Relaxed point defects in CsVWO6 (Ima2)

Each is one defect in a periodic cell, named by the atoms that it adds and removes. Nearby atoms may have rearranged, and its site needn't be the most stable one. Unless it was free, the lattice is the bulk crystal's, which may come from another functional.

V in place of one O atom (Cs8O47V9W8, charge +1), loosely relaxed in r2SCAN:
72
Lattice="-7.2046 0 -7.337 7.2046 0 -7.337 -7.2046 -10.0471 0" pbc="T T T"
O -0.494 -1.374 -13.487
O -6.7 -8.926 -13.328
V -5.572 -7.754 -12.727
V -1.694 -2.621 -12.682
O -3.1 -3.901 -12.466
O -6.746 -6.44 -12.168
O -4.093 -6.492 -12.141
Cs 1.809 -1.621 -11.56
O -5.455 -4.402 -11.152
O -1.822 -1.882 -11.226
Cs -9.152 -8.825 -11.075
W -3.709 -5.053 -11.129
O -5.537 -8.55 -10.981
O -1.865 -5.571 -10.813
W -0.026 -5.138 -10.809
O -3.388 -3.512 -9.801
O -0.546 -3.534 -9.649
O -6.739 -6.203 -9.494
V -5.576 -9.269 -9.413
O 0.465 -6.217 -9.432
O -4.04 -5.959 -9.417
O -7.285 -9.676 -8.996
V -2.059 -2.779 -9.015
V -5.351 -6.958 -8.761
O 4.142 -1.127 -8.791
O -11.154 -8.799 -8.679
O -4.08 -8.54 -8.699
O -2.609 -1.11 -8.699
O 1.793 -0.423 -7.746
O -2.092 -3.408 -7.465
O -9.056 -3.12 -7.49
O -5.334 -0.722 -7.463
Cs -5.484 -3.796 -7.352
Cs 1.732 -3.78 -7.359
W -10.79 -10.021 -7.302
O -1.744 -9.348 -7.342
O 1.84 -7.026 -7.18
Cs -9.012 -6.179 -7.214
W 3.692 -0.02 -7.24
W -7.282 -10.011 -7.065
O -5.635 -6.873 -7.117
Cs -1.777 -6.334 -7.105
O -8.953 -9.249 -7.023
O -0.4 -1.565 -6.415
O -3.052 -1.386 -6.135
O 3.983 -1.331 -6.099
O -4.094 -8.82 -5.992
O -11.288 -8.965 -5.934
O -6.644 -9.032 -5.725
V -1.99 -2.65 -5.376
V -5.344 -7.66 -5.159
O -0.584 -3.921 -5.163
O -7.69 -3.831 -5.033
O -3.231 -3.811 -5.002
O -4.157 -6.27 -4.913
O -6.823 -6.356 -4.761
O -1.779 -1.907 -3.901
W -0.13 -5.003 -3.719
Cs -9.015 -8.78 -3.558
O -5.332 -8.181 -3.579
O -1.847 -5.737 -3.624
Cs 1.877 -1.279 -3.557
W -3.714 -5.107 -3.535
O -5.484 -4.332 -3.495
O -3.139 -3.72 -2.376
O -0.488 -3.712 -2.445
O -4.12 -6.255 -2.181
V -1.933 -2.56 -1.717
V -5.388 -7.537 -1.477
O -0.461 -1.242 -1.496
O -6.648 -8.791 -1.315
W -0.013 -0.162 -0.124

V in place of one O atom (Cs8O47V9W8, charge +3, atomic moments summing to 3.8 μB), loosely relaxed in r2SCAN:
72
Lattice="-7.2046 0 -7.337 7.2046 0 -7.337 -7.2046 -10.0471 0" pbc="T T T"
O -0.532 -1.455 -13.56
O -6.701 -9.112 -13.303
V -5.402 -7.822 -12.804
V -1.709 -2.679 -12.699
O -3.078 -3.942 -12.436
O -6.742 -6.576 -12.125
O -4.065 -6.573 -12.124
Cs 1.796 -1.713 -11.579
O -5.407 -4.427 -11.194
O -1.821 -1.922 -11.241
W -3.617 -5.159 -11.085
W -7.151 -5.123 -11.123
O -5.372 -8.874 -10.937
Cs -8.954 -8.848 -10.873
O -1.834 -5.637 -10.808
W 0.05 -5.103 -10.807
O -3.305 -3.619 -9.751
O -0.501 -3.566 -9.724
V -5.374 -9.454 -9.361
O 0.476 -6.205 -9.403
O -6.69 -5.999 -9.434
O -4.146 -6.011 -9.438
V -1.989 -2.77 -9.091
O -2.678 -1.114 -8.798
O -11.277 -8.84 -8.677
O 0.552 -0.728 -8.651
O 3.159 -0.691 -8.682
V -5.44 -6.943 -8.566
O -6.664 -8.385 -8.5
O -4.152 -8.361 -8.456
O -5.386 -0.821 -7.583
O -1.883 -3.28 -7.507
O -8.97 -3.241 -7.52
Cs 1.811 -3.598 -7.43
W -7.157 -0.135 -7.403
W -3.616 -0.091 -7.423
O -9.028 -9.242 -7.272
O -1.737 -9.25 -7.268
Cs -5.4 -3.729 -7.345
O 1.791 -7.144 -7.159
W -7.373 -9.942 -7.14
W -3.402 -9.903 -7.131
Cs -8.984 -6.214 -7.145
Cs -1.837 -6.232 -7.142
O -5.451 -6.55 -6.97
O -3.069 -1.441 -6.213
O -0.42 -1.365 -6.189
O 4.008 -1.331 -6.174
O -11.274 -9.088 -5.981
O -6.63 -8.899 -5.879
O -4.093 -8.826 -5.855
V -1.943 -2.659 -5.369
V -5.392 -7.634 -5.076
O -0.544 -3.946 -5.105
O -7.677 -3.847 -5.028
O -3.152 -3.844 -5.029
O -6.809 -6.34 -4.757
O -4.04 -6.312 -4.769
O -1.801 -1.922 -3.896
Cs 1.809 -1.294 -3.632
Cs -9.024 -8.848 -3.538
O -5.41 -8.158 -3.493
O -1.772 -5.647 -3.477
W -3.593 -5.129 -3.454
O -5.41 -4.406 -3.492
O -3.126 -3.568 -2.397
O -0.332 -3.628 -2.412
O -4.09 -6.212 -2.076
V -1.632 -2.745 -1.77
V -5.434 -7.523 -1.524
O -0.87 -1.118 -1.473
O -6.726 -8.847 -1.337

V in place of one O atom (Cs8O47V9W8, charge +5, atomic moments summing to 1.8 μB), loosely relaxed in r2SCAN:
72
Lattice="-7.2046 0 -7.337 7.2046 0 -7.337 -7.2046 -10.0471 0" pbc="T T T"
W 0.08 -0.019 -14.452
O -6.721 -8.772 -13.265
O -0.449 -1.321 -13.256
V -5.37 -7.393 -12.794
V -1.671 -2.577 -12.54
O -4.204 -6.21 -12.3
O -0.515 -3.888 -12.321
O -3.141 -3.785 -12.265
O -6.74 -6.343 -12.024
O -5.086 -8.462 -11.188
O -1.813 -5.682 -10.988
O -1.737 -1.974 -11.01
Cs -8.952 -8.817 -10.928
W -3.675 -4.874 -10.877
Cs 1.846 -1.426 -10.901
O -5.457 -4.369 -10.848
W -0.132 -4.937 -10.675
V -4.875 -7.953 -9.609
O -4.127 -6.361 -9.636
O 0.411 -6.3 -9.628
O -3.077 -3.775 -9.576
O -0.399 -3.695 -9.486
O -7.034 -6.071 -9.148
V -1.902 -2.399 -8.856
O -3.753 -8.924 -8.847
O -11.398 -8.785 -8.764
O -6.39 -8.587 -8.804
O -3.142 -1.238 -8.733
O -0.495 -1.171 -8.703
O 4.046 -1.372 -8.605
V -6.746 -7.083 -7.789
O -8.979 -9.319 -7.556
O 1.811 -0.57 -7.361
W -10.726 -9.879 -7.284
O 1.688 -6.918 -7.32
Cs -5.374 -3.555 -7.323
O -8.939 -3.149 -7.309
O -1.818 -3.011 -7.325
O -5.379 -0.58 -7.316
W 0.036 -0.105 -7.255
O -1.803 -9.448 -7.198
Cs -1.817 -6.265 -7.23
Cs -9.635 -5.989 -7.178
W 3.751 -0.211 -7.235
Cs 1.684 -3.683 -7.109
O -5.763 -6.301 -6.602
O -6.915 -8.462 -6.374
O -11.192 -8.623 -6.119
O -4.133 -8.845 -6.025
O -3.08 -1.152 -6.025
O 4.095 -1.359 -5.919
O -0.44 -1.139 -5.929
V -5.06 -7.566 -5.341
V -2.043 -2.486 -5.215
O -0.583 -3.774 -4.974
O -3.205 -3.732 -4.973
O -3.834 -6.451 -4.915
O -5.676 -8.014 -3.862
O -5.517 -4.608 -3.87
Cs -8.77 -8.862 -3.738
O -1.912 -1.869 -3.699
O -1.863 -5.645 -3.553
W -0.153 -4.944 -3.647
Cs 1.77 -1.142 -3.498
W -3.705 -5.039 -3.434
O -4.229 -6.289 -2.264
O -3.224 -3.78 -2.267
O -0.536 -3.654 -2.319
V -5.545 -7.6 -1.558
V -1.67 -2.526 -1.508
O -6.793 -8.78 -1.287
O -0.537 -1.23 -1.275

V in place of one O atom (Cs8O47V9W8, charge +7), loosely relaxed in r2SCAN:
72
Lattice="-7.2046 0 -7.337 7.2046 0 -7.337 -7.2046 -10.0471 0" pbc="T T T"
O -6.569 -8.86 -13.257
O -0.302 -1.389 -13.273
V -5.438 -7.326 -12.8
V -1.66 -2.544 -12.558
O -4.27 -6.191 -12.292
O -0.614 -3.939 -12.33
O -3.215 -3.703 -12.274
O -6.791 -6.489 -12.037
O -5.054 -8.371 -11.151
Cs -8.948 -8.811 -10.995
O -1.718 -1.943 -11.032
O -1.947 -5.629 -10.901
W -3.723 -4.776 -10.892
O -5.562 -4.446 -10.917
Cs 1.899 -1.351 -10.879
W -0.205 -4.918 -10.663
O -4.275 -6.277 -9.552
O -3.227 -3.618 -9.611
V -4.824 -7.904 -9.548
O -0.523 -3.732 -9.442
O -7.551 -6.512 -8.902
V -1.938 -2.305 -8.881
O -3.609 -8.825 -8.849
O -3.021 -0.983 -8.755
O -11.268 -8.573 -8.691
O -0.459 -1.187 -8.7
O 4.226 -1.249 -8.671
O -6.223 -8.629 -8.582
V -7.315 -7.572 -7.665
O -8.698 -8.97 -7.514
O -1.952 -2.944 -7.37
O 1.998 -0.772 -7.423
W -10.556 -9.72 -7.263
O 1.657 -6.895 -7.272
Cs -5.497 -3.874 -7.267
O -8.943 -3.077 -7.337
O -5.138 -0.528 -7.306
O -1.59 -9.455 -7.226
Cs -1.885 -6.258 -7.244
Cs -9.796 -5.75 -7.173
Cs 1.655 -3.772 -7.232
W 0.274 -0.348 -7.181
W 3.916 -0.052 -7.23
W -6.932 -0.121 -7.116
O -6.529 -6.609 -6.429
O -6.662 -8.956 -6.063
O -4.052 -8.746 -6.136
O -11.136 -8.512 -6.11
O -0.263 -1.495 -5.978
O -2.843 -0.925 -6.008
O 4.23 -1.249 -5.949
V -5.238 -7.628 -5.348
V -2.018 -2.426 -5.26
O -4.238 -6.262 -5.109
O -0.611 -3.844 -5.097
O -3.247 -3.594 -5.028
O -5.53 -8.092 -3.783
O -1.977 -5.666 -3.757
O -5.602 -4.438 -3.774
Cs -8.695 -8.872 -3.698
W -0.272 -4.915 -3.739
O -1.774 -1.894 -3.727
W -3.782 -4.952 -3.51
Cs 1.852 -1.171 -3.513
O -6.82 -6.328 -2.358
O -4.265 -6.209 -2.339
O -0.594 -3.836 -2.337
O -3.224 -3.738 -2.341
V -5.505 -7.577 -1.593
V -1.664 -2.451 -1.525
O -6.632 -8.824 -1.301
O -0.348 -1.321 -1.275

V in place of one O atom (Cs8O47V9W8, charge -1), loosely relaxed in r2SCAN:
72
Lattice="-7.2046 0 -7.337 7.2046 0 -7.337 -7.2046 -10.0471 0" pbc="T T T"
W -0.026 -0.019 -14.624
O -0.524 -1.329 -13.456
O -6.698 -8.864 -13.366
V -1.808 -2.603 -12.605
V -5.403 -7.504 -12.518
O -6.709 -6.344 -12.299
O -4.097 -6.345 -12.3
O -3.141 -3.803 -12.343
Cs 1.806 -1.483 -11.635
O -1.698 -1.879 -11.105
O -5.403 -8.258 -11.016
O -1.806 -5.699 -11.021
O -5.404 -4.348 -10.969
Cs -8.956 -8.792 -10.858
W 0.024 -5.073 -10.934
W -7.226 -4.969 -10.824
W -3.568 -4.972 -10.825
O -0.44 -3.743 -9.762
O -6.723 -6.265 -9.618
O -4.097 -6.263 -9.621
O -3.04 -3.737 -9.636
V -5.404 -7.507 -8.913
V -1.542 -2.376 -8.929
O -2.848 -1.162 -8.778
O -6.707 -8.856 -8.705
O -4.103 -8.855 -8.702
O -11.293 -8.786 -8.732
O 0.037 -1.355 -8.703
O 3.565 -1.353 -8.703
V 1.798 -0.265 -8.68
O -5.403 -0.735 -7.514
O -8.996 -9.331 -7.376
O -1.811 -9.329 -7.38
O -5.405 -6.924 -7.367
O 1.801 -6.941 -7.369
O -9.196 -3.094 -7.42
O -1.611 -3.094 -7.421
Cs -5.405 -3.912 -7.304
W -3.576 -0.019 -7.287
W -7.218 -10.021 -7.068
W -3.589 -10.021 -7.068
Cs -9.065 -6.202 -7.148
Cs -1.738 -6.201 -7.146
Cs 1.8 -3.845 -7.144
O -3.079 -1.329 -6.12
O -11.316 -8.865 -6.029
O -6.691 -8.774 -5.878
O -4.117 -8.774 -5.879
O -0.36 -1.335 -5.934
O 3.967 -1.334 -5.935
V -1.794 -2.603 -5.267
V -5.405 -7.526 -5.192
O -6.746 -6.275 -5.054
O -4.067 -6.272 -5.055
O -7.719 -3.803 -5.11
O -3.09 -3.801 -5.107
O -0.469 -3.804 -5.008
O -5.403 -4.373 -3.763
O -1.906 -1.878 -3.769
O -5.403 -8.136 -3.652
O -1.796 -5.699 -3.687
W -3.615 -5.077 -3.598
Cs -9.051 -8.794 -3.524
Cs 1.807 -1.224 -3.429
O -3.166 -3.743 -2.424
O -6.707 -6.274 -2.321
O -4.099 -6.274 -2.322
O -0.564 -3.735 -2.303
V -5.402 -7.601 -1.559
V -2.062 -2.377 -1.592
O -6.715 -8.786 -1.395
O -0.755 -1.164 -1.441

V in place of one O atom (Cs8O47V9W8, charge +2, atomic moments summing to 0.9 μB), loosely relaxed in r2SCAN:
72
Lattice="-7.2046 0 -7.337 7.2046 0 -7.337 -7.2046 -10.0471 0" pbc="T T T"
O -0.521 -1.435 -13.528
O -6.788 -9.017 -13.402
V -5.633 -7.73 -12.706
V -1.639 -2.565 -12.712
O -3.09 -3.928 -12.462
O -0.484 -3.818 -12.362
O -6.71 -6.538 -12.193
O -4.068 -6.53 -12.084
Cs 1.814 -1.648 -11.577
W -3.641 -5.066 -11.15
O -1.812 -1.84 -11.246
Cs -9.126 -8.825 -11.108
O -5.431 -4.436 -11.108
O -5.617 -8.742 -11.01
O -1.834 -5.571 -10.776
W 0.006 -5.094 -10.823
O -3.361 -3.496 -9.807
O -0.493 -3.512 -9.676
O -6.686 -6.238 -9.544
V -5.657 -9.247 -9.396
O 0.49 -6.16 -9.436
O -4.01 -5.917 -9.346
V -2.026 -2.785 -9.033
O -7.356 -9.304 -8.824
O 3.991 -1.151 -8.823
O -4.137 -8.528 -8.708
V -5.29 -6.931 -8.73
O -2.538 -1.099 -8.65
O -11.163 -8.82 -8.62
O 1.729 -0.402 -7.761
O -2.03 -3.424 -7.49
O -9.18 -3.11 -7.499
O -5.338 -0.801 -7.512
O -1.833 -9.439 -7.399
Cs 1.776 -3.76 -7.381
W -10.8 -10.032 -7.321
Cs -8.987 -6.173 -7.271
Cs -5.399 -3.787 -7.296
W -3.55 -10.038 -7.202
O 1.811 -7.04 -7.219
O -5.657 -6.897 -7.089
Cs -1.721 -6.372 -7.134
W -7.304 -9.989 -7.003
O -8.994 -9.293 -6.855
O -0.415 -1.585 -6.449
O -3.107 -1.46 -6.134
O 3.917 -1.335 -6.096
O -4.117 -8.816 -5.987
O -11.372 -9.019 -5.947
O -6.659 -9.095 -5.616
V -1.971 -2.631 -5.419
V -5.407 -7.637 -5.135
O -0.494 -3.945 -5.118
O -3.139 -3.848 -5.044
O -4.073 -6.286 -4.941
O -6.834 -6.342 -4.761
O -1.74 -1.904 -3.946
Cs -9.089 -8.784 -3.564
O -1.793 -5.715 -3.603
W -3.648 -5.148 -3.586
W -0.079 -4.905 -3.622
O -5.409 -4.377 -3.588
O -5.311 -8.118 -3.544
Cs 1.873 -1.276 -3.538
O -3.112 -3.668 -2.442
O -0.491 -3.707 -2.391
O -4.045 -6.228 -2.19
V -2.043 -2.467 -1.686
V -5.37 -7.461 -1.514
O -0.581 -1.251 -1.492
O -6.682 -8.863 -1.399
W 0.065 -0.094 -0.178

V in place of one O atom (Cs8O47V9W8, charge +4, atomic moments summing to 2.8 μB), loosely relaxed in r2SCAN:
72
Lattice="-7.2046 0 -7.337 7.2046 0 -7.337 -7.2046 -10.0471 0" pbc="T T T"
O -0.509 -1.481 -13.574
O -6.684 -9.111 -13.313
V -5.405 -7.841 -12.705
V -1.762 -2.739 -12.698
O -3.098 -3.935 -12.434
O -6.76 -6.561 -12.12
O -4.059 -6.568 -12.12
Cs 1.783 -1.72 -11.553
O -5.41 -4.418 -11.192
O -1.793 -1.959 -11.245
W -3.625 -5.194 -11.041
O -5.346 -8.871 -10.923
Cs -8.976 -8.843 -10.877
O -1.821 -5.658 -10.847
W 0.038 -5.081 -10.802
O -3.277 -3.632 -9.745
O -0.465 -3.606 -9.744
O -4.168 -6.032 -9.458
O 0.492 -6.213 -9.439
O -6.72 -5.973 -9.44
V -5.339 -9.474 -9.347
V -1.985 -2.739 -9.101
O -2.677 -1.111 -8.82
O -11.28 -8.808 -8.672
O 3.249 -0.673 -8.692
V -5.516 -6.965 -8.575
O -6.687 -8.411 -8.531
O 0.651 -0.764 -8.549
O -4.173 -8.353 -8.432
O -5.375 -0.8 -7.603
O -1.846 -3.252 -7.528
O -9.017 -3.186 -7.543
Cs -5.391 -3.724 -7.359
Cs 1.806 -3.601 -7.373
W -3.601 -0.064 -7.408
O -9.006 -9.255 -7.279
O -1.708 -9.246 -7.266
W -7.147 -0.174 -7.349
O 1.796 -7.082 -7.17
W -7.352 -9.948 -7.1
W -3.381 -9.869 -7.119
Cs -9.015 -6.208 -7.15
Cs -1.851 -6.218 -7.147
O -5.519 -6.537 -7.001
O -3.083 -1.449 -6.23
O 4.02 -1.293 -6.15
O -0.446 -1.345 -6.129
O -11.263 -9.076 -5.994
O -6.572 -8.904 -5.874
O -4.091 -8.779 -5.856
V -1.976 -2.656 -5.36
O -7.698 -3.895 -5.058
O -0.56 -3.922 -5.102
V -5.377 -7.547 -5.035
O -3.164 -3.866 -5.047
O -6.777 -6.426 -4.776
O -4.075 -6.366 -4.815
O -1.882 -1.933 -3.87
W 0.061 -5.098 -3.802
O -5.413 -4.469 -3.631
Cs 1.845 -1.271 -3.631
Cs -8.994 -8.856 -3.537
O -5.383 -8.181 -3.517
O -1.799 -5.663 -3.517
W -3.572 -5.103 -3.418
O -3.174 -3.608 -2.394
O -0.387 -3.621 -2.419
O -4.109 -6.223 -2.115
V -1.642 -2.684 -1.787
O -0.823 -1.106 -1.495
V -5.468 -7.55 -1.446
O -6.698 -8.804 -1.339

V in place of one O atom (Cs8O47V9W8, charge +6, atomic moments summing to 0.9 μB), loosely relaxed in r2SCAN:
72
Lattice="-7.2046 0 -7.337 7.2046 0 -7.337 -7.2046 -10.0471 0" pbc="T T T"
W 0.067 -0.029 -14.445
O -6.729 -8.799 -13.261
O -0.449 -1.341 -13.266
V -5.434 -7.334 -12.789
V -1.675 -2.592 -12.542
O -4.198 -6.247 -12.321
O -0.515 -3.895 -12.321
O -3.134 -3.814 -12.276
O -6.719 -6.425 -12.047
O -5.067 -8.457 -11.238
O -1.798 -5.683 -10.972
O -1.753 -1.98 -11.017
Cs -8.949 -8.82 -10.916
W -3.621 -4.897 -10.87
O -5.444 -4.428 -10.885
Cs 1.833 -1.427 -10.899
W -0.1 -4.921 -10.666
O -4.119 -6.388 -9.661
V -4.872 -7.974 -9.637
O 0.427 -6.265 -9.591
O -3.092 -3.77 -9.583
O -0.394 -3.671 -9.498
O -7.008 -6.048 -9.136
V -1.901 -2.364 -8.866
O -3.762 -8.934 -8.848
O -6.391 -8.572 -8.825
O -11.423 -8.725 -8.739
O -3.152 -1.211 -8.736
O -0.51 -1.144 -8.715
O 4.008 -1.373 -8.606
V -6.702 -7.068 -7.792
O -9.011 -9.317 -7.531
O -5.396 -0.582 -7.36
O 1.793 -0.559 -7.36
O 1.671 -6.918 -7.264
Cs -5.38 -3.547 -7.302
O -8.957 -3.146 -7.326
O -1.823 -2.986 -7.337
W 0.018 -0.085 -7.254
W -10.742 -9.908 -7.239
O -1.819 -9.463 -7.199
Cs -1.836 -6.261 -7.241
Cs -9.617 -6.032 -7.174
W 3.727 -0.2 -7.208
Cs 1.714 -3.682 -7.139
O -5.69 -6.315 -6.612
O -6.913 -8.445 -6.383
O -11.249 -8.623 -6.127
O -4.141 -8.875 -5.98
O -3.113 -1.153 -6.001
O 4.086 -1.381 -5.931
O -0.457 -1.129 -5.938
V -5.053 -7.569 -5.315
V -2.03 -2.508 -5.232
O -3.178 -3.752 -4.994
O -0.548 -3.78 -4.976
O -3.812 -6.481 -4.886
O -5.494 -4.603 -3.864
O -5.688 -7.989 -3.83
Cs -8.771 -8.867 -3.742
O -1.894 -1.895 -3.717
O -1.82 -5.643 -3.556
W -0.13 -4.868 -3.589
Cs 1.773 -1.151 -3.512
W -3.676 -5.058 -3.429
O -3.193 -3.778 -2.284
O -0.517 -3.631 -2.339
O -4.221 -6.268 -2.241
V -5.55 -7.617 -1.56
V -1.739 -2.48 -1.5
O -6.814 -8.753 -1.275
O -0.574 -1.221 -1.294

V in place of one O atom (Cs8O47V9W8, charge +8, atomic moments summing to 0.9 μB), loosely relaxed in r2SCAN:
72
Lattice="-7.2046 0 -7.337 7.2046 0 -7.337 -7.2046 -10.0471 0" pbc="T T T"
W 0.094 -0.044 -14.44
O -6.537 -8.86 -13.262
O -0.35 -1.357 -13.259
V -5.407 -7.299 -12.853
V -1.649 -2.571 -12.529
O -4.255 -6.148 -12.308
O -0.605 -3.968 -12.328
O -3.22 -3.68 -12.247
O -6.775 -6.457 -12.111
O -4.978 -8.332 -11.179
Cs -9.011 -8.872 -11.048
O -1.671 -1.987 -10.997
O -1.965 -5.611 -10.9
W -3.738 -4.785 -10.895
O -5.573 -4.474 -10.877
Cs 1.895 -1.297 -10.92
W -0.206 -4.935 -10.638
V -4.772 -7.875 -9.587
O -3.237 -3.62 -9.576
O -4.226 -6.265 -9.539
O -7.487 -6.449 -9.267
O -0.552 -3.829 -9.339
V -1.965 -2.416 -8.852
O -3.618 -8.821 -8.823
O -6.229 -8.657 -8.688
O -11.236 -8.615 -8.696
O -2.921 -0.996 -8.736
O -0.38 -1.274 -8.644
O 4.195 -1.263 -8.62
V -7.374 -7.539 -8.012
O -8.556 -8.944 -7.605
O 1.701 -6.895 -7.296
O -8.938 -3.092 -7.317
O -1.938 -2.959 -7.309
O -5.189 -0.593 -7.293
O 1.946 -0.619 -7.338
W 0.152 -0.259 -7.252
W -10.763 -9.867 -7.227
O -1.634 -9.421 -7.217
Cs -1.888 -6.245 -7.216
Cs -9.702 -5.813 -7.154
Cs -5.504 -3.897 -7.233
Cs 1.665 -3.7 -7.191
W 3.817 -0.112 -7.231
O -6.594 -6.772 -6.672
O -3.953 -8.684 -6.089
O -11.102 -8.515 -6.125
O -2.847 -0.945 -5.983
O -6.605 -8.792 -5.949
O -0.317 -1.287 -5.93
O 4.227 -1.24 -5.929
V -5.148 -7.693 -5.281
V -1.995 -2.439 -5.198
O -4.385 -6.176 -5.096
O -0.602 -3.8 -5.03
O -3.258 -3.566 -4.988
O -2.017 -5.63 -3.818
Cs -8.716 -8.859 -3.692
O -5.304 -8.206 -3.71
W -0.288 -4.962 -3.71
O -5.616 -4.348 -3.686
O -1.781 -1.894 -3.666
W -3.816 -4.913 -3.481
Cs 1.823 -1.247 -3.46
O -6.807 -6.409 -2.486
O -4.263 -6.199 -2.323
O -0.607 -3.841 -2.323
O -3.219 -3.732 -2.299
V -5.434 -7.627 -1.63
V -1.646 -2.487 -1.511
O -6.612 -8.831 -1.291
O -0.379 -1.31 -1.267

V in place of one W atom (Cs8O48V9W7, charge -1), loosely relaxed in r2SCAN:
72
Lattice="-7.2046 0 -7.337 7.2046 0 -7.337 -7.2046 -10.0471 0" pbc="T T T"
V -7.196 -10.046 -14.431
O -6.718 -8.824 -13.352
O -0.491 -1.231 -13.36
V -5.406 -7.448 -12.606
V -1.786 -2.59 -12.608
O -6.726 -6.289 -12.408
O -4.099 -6.279 -12.417
O -3.104 -3.763 -12.408
O -0.475 -3.755 -12.406
O -5.404 -8.146 -11.094
O -1.802 -5.688 -11.099
O -5.403 -4.357 -11.099
O -1.793 -1.897 -11.094
Cs -9.013 -8.841 -10.869
W -7.21 -5.011 -10.906
W -3.601 -5.017 -10.908
W 0.005 -5.038 -10.904
Cs 1.817 -1.205 -10.865
O -6.707 -6.27 -9.711
O -4.096 -6.281 -9.716
O -3.108 -3.766 -9.709
O -0.503 -3.778 -9.711
V -5.404 -7.616 -8.922
V -1.796 -2.425 -8.921
O -11.291 -8.799 -8.729
O -6.722 -8.768 -8.738
O -4.077 -8.759 -8.732
O -3.126 -1.283 -8.737
O -0.487 -1.27 -8.744
O 4.077 -1.249 -8.727
O -9.008 -9.419 -7.417
O -1.778 -9.416 -7.37
O -5.406 -6.902 -7.421
O 1.788 -6.931 -7.395
O -8.993 -3.118 -7.397
O -1.795 -3.139 -7.419
O -5.431 -0.633 -7.375
O 1.797 -0.629 -7.417
W -7.2 -10.045 -7.213
W -3.539 -10.038 -7.229
Cs -9.012 -6.275 -7.201
Cs -1.794 -6.279 -7.189
Cs -5.409 -3.763 -7.196
Cs 1.823 -3.77 -7.208
W -3.661 -0.009 -7.232
O -11.29 -8.787 -6.018
O -6.732 -8.773 -6.023
O -4.104 -8.771 -6.04
O -3.117 -1.284 -6.043
O -0.48 -1.272 -6.027
O 4.08 -1.264 -6.015
V -5.382 -7.46 -5.251
V -1.824 -2.589 -5.254
O -6.711 -6.287 -5.067
O -4.09 -6.29 -5.061
O -3.12 -3.758 -5.061
O -0.495 -3.757 -5.067
O -5.406 -8.16 -3.74
O -1.801 -5.684 -3.742
O -5.405 -4.366 -3.738
O -1.806 -1.887 -3.744
Cs -8.979 -8.833 -3.499
W -3.601 -5.025 -3.522
Cs 1.775 -1.211 -3.494
O -6.718 -6.3 -2.364
O -4.087 -6.287 -2.35
O -0.494 -3.751 -2.369
O -3.12 -3.764 -2.349
V -5.461 -7.667 -1.561
V -1.748 -2.38 -1.562
O -6.722 -8.791 -1.355
O -0.493 -1.253 -1.367

V in place of one W atom (Cs8O48V9W7, charge -2, atomic moments summing to 1 μB), loosely relaxed in r2SCAN:
72
Lattice="-7.2046 0 -7.337 7.2046 0 -7.337 -7.2046 -10.0471 0" pbc="T T T"
V 0.003 -0.022 -14.467
O -0.472 -1.224 -13.36
O -6.675 -8.775 -13.344
V -5.501 -7.554 -12.626
V -1.787 -2.586 -12.607
O -4.126 -6.223 -12.388
O -3.098 -3.741 -12.42
O -5.439 -8.158 -11.076
O -1.793 -5.698 -11.114
O -1.775 -1.884 -11.099
W -3.644 -5.074 -10.962
O -5.408 -4.292 -11.017
Cs -9.012 -8.844 -10.865
W -0.009 -5.056 -10.924
W -7.2 -5.024 -10.932
Cs 1.796 -1.229 -10.838
O -3.064 -3.775 -9.753
O -4.097 -6.273 -9.692
O -6.719 -6.248 -9.689
O -0.474 -3.8 -9.712
V -5.411 -7.619 -8.922
V -1.845 -2.471 -8.927
O -6.719 -8.774 -8.751
O -11.277 -8.775 -8.718
O -4.076 -8.752 -8.74
O -3.123 -1.286 -8.733
O -0.496 -1.314 -8.74
O 4.086 -1.247 -8.723
O -8.989 -9.426 -7.457
O -5.415 -6.909 -7.417
O 1.781 -6.907 -7.399
O -1.832 -3.167 -7.413
O -8.968 -3.119 -7.401
O -5.373 -0.636 -7.374
O 1.799 -0.643 -7.443
O -1.797 -9.373 -7.347
W 3.693 -0.004 -7.259
W -10.856 -10.025 -7.221
Cs -9.034 -6.302 -7.159
Cs -1.792 -6.28 -7.188
Cs -5.391 -3.774 -7.226
Cs 1.796 -3.78 -7.198
W 0.01 -0.034 -7.233
O -4.132 -8.786 -6.054
O -6.743 -8.801 -6.035
O -11.213 -8.737 -6.001
O -3.092 -1.258 -6.03
O -0.472 -1.289 -6.025
O 4.087 -1.264 -6.017
V -5.354 -7.489 -5.258
V -1.841 -2.569 -5.249
O -6.699 -6.313 -5.074
O -4.078 -6.305 -5.054
O -7.676 -3.762 -5.076
O -3.132 -3.741 -5.05
O -0.508 -3.735 -5.057
O 0.465 -6.211 -5.034
O -5.406 -4.374 -3.765
O -5.389 -8.179 -3.738
O -1.822 -5.661 -3.717
O -1.815 -1.867 -3.736
Cs -8.974 -8.829 -3.519
W -3.613 -5.011 -3.51
Cs 1.798 -1.208 -3.49
O -6.717 -6.317 -2.376
O -0.522 -3.72 -2.375
O -4.096 -6.275 -2.338
O -3.155 -3.743 -2.332
V -5.463 -7.647 -1.562
V -1.698 -2.41 -1.574
O -6.712 -8.786 -1.357
O -0.486 -1.226 -1.345
